Relaxed point defects in CuAl3O6 (R3)

Each is one defect in a periodic cell, named by the atoms that it adds and removes. Nearby atoms may have rearranged, and its site needn't be the most stable one. Unless it was free, the lattice is the bulk crystal's, which may come from another functional.

One O vacancy (Al39Cu13O77, net moment 24 μB), relaxed in r2SCAN:
129
Lattice="-2.404 9.7158 4.3677 9.6162 -2.776 4.3677 7.2121 6.9399 -4.3677" pbc="T T T"
Al 7.206 6.933 -2.406
Al 4.827 8.313 -1.967
Al 7.196 4.152 -1.934
Al 9.62 8.329 -1.935
O 6.356 11.043 -1.208
O 4.063 4.08 -1.125
O 8.883 4.102 -1.121
O 6.427 5.641 -1.126
O 11.252 5.655 -1.13
O 3.895 6.926 -1.128
O 8.716 6.914 -1.133
O 6.489 8.24 -1.139
O 8.856 9.817 -1.138
Al 7.205 9.725 -0.251
Al 2.393 1.382 -0.22
Al 4.799 5.549 -0.232
Al 9.619 5.563 -0.22
Al 14.424 5.55 -0.235
Al 4.78 13.843 -0.203
Cu 4.806 2.772 0.247
Cu 9.625 2.792 0.238
Cu 7.213 6.943 0.234
Cu 12.021 6.947 0.247
Cu 2.396 6.952 0.249
Cu 9.616 11.104 0.237
Cu 4.808 11.106 0.294
O 3.183 0.18 1.111
O 0.97 1.311 1.087
O 5.784 1.322 1.098
O 10.576 1.331 1.093
O 3.069 2.658 1.1
O 7.878 2.671 1.097
O 12.676 2.664 1.09
O 5.586 4.345 1.098
O 15.191 4.328 1.095
O 0.806 4.353 1.065
O 10.397 4.363 1.117
O 3.376 5.496 1.095
O 8.184 5.501 1.106
O 12.982 5.486 1.103
O 5.465 6.832 1.09
O 10.276 6.845 1.109
O 15.09 6.815 1.073
O 3.116 8.541 1.102
O 7.988 8.504 1.083
O 12.813 8.503 1.103
O 5.775 9.649 1.104
O 10.603 9.653 1.091
O 2.795 10.885 1.122
O 7.849 11.02 1.051
O 5.565 12.672 1.136
O 3.342 13.783 1.1
O 8.189 13.827 1.092
O 5.429 15.147 1.109
Al 4.827 8.325 1.948
Al 4.815 0.004 1.972
Al 2.422 4.162 1.954
Al 7.219 4.173 1.958
Al 12.027 4.156 1.952
Al 14.456 8.32 1.976
Al 9.607 8.362 1.986
Al 2.343 12.478 1.959
Al 7.206 12.5 1.957
Al -0.131 8.147 2.131
Al 7.218 1.387 2.43
Al 12.01 1.393 2.41
Al 0.017 5.483 2.416
Al 4.817 5.556 2.423
Al 9.615 5.576 2.433
Al 7.219 9.735 2.4
Al 12.033 9.71 2.425
Al 9.619 13.883 2.421
Al 2.514 9.723 2.541
O 1.481 8.344 3.143
O 8.869 9.706 3.142
O 8.846 -1.292 3.238
O 6.312 -0.027 3.232
O 11.118 -0.027 3.238
O 4.086 1.316 3.241
O 8.892 1.314 3.233
O 6.446 2.879 3.235
O 11.248 2.898 3.231
O 3.917 4.146 3.234
O 8.719 4.145 3.235
O 1.687 5.486 3.224
O 6.492 5.488 3.24
O 13.721 7.023 3.212
O 4.035 7.056 3.224
O 6.327 8.302 3.236
O 11.126 8.296 3.248
O -0.715 9.616 3.209
O 6.445 11.218 3.236
O 11.25 11.201 3.233
O 3.883 12.436 3.225
O 8.711 12.486 3.233
O 13.533 12.456 3.237
O 11.294 13.807 3.227
O 11.263 5.534 3.314
O -0.783 6.947 3.297
O 8.876 7.04 3.286
O 4.137 9.644 3.257
O 13.685 9.613 3.261
O 1.606 11.165 3.251
Al 12.153 6.977 4.02
Al 4.815 2.779 4.143
Al 9.615 2.778 4.128
Al 2.404 6.943 4.125
Al 7.236 6.955 4.139
Al 9.594 11.081 4.11
Al 4.836 11.123 4.156
Cu 9.62 0.001 4.599
Cu 7.219 4.161 4.598
Cu 4.833 8.322 4.611
Cu 9.626 8.329 4.628
Cu 12.012 12.478 4.601
Cu -0.015 8.331 4.683
O 3.059 8.227 5.437
O 8.19 2.709 5.455
O 5.482 4.051 5.464
O 10.263 4.076 5.479
O 3.179 5.736 5.458
O 8.022 5.716 5.483
O 5.787 6.863 5.463
O 7.888 8.203 5.482
O 5.593 9.893 5.47
O 10.353 9.895 5.475
Al 4.809 5.543 6.325
Al 7.224 9.71 6.32
Al 7.204 6.949 6.787
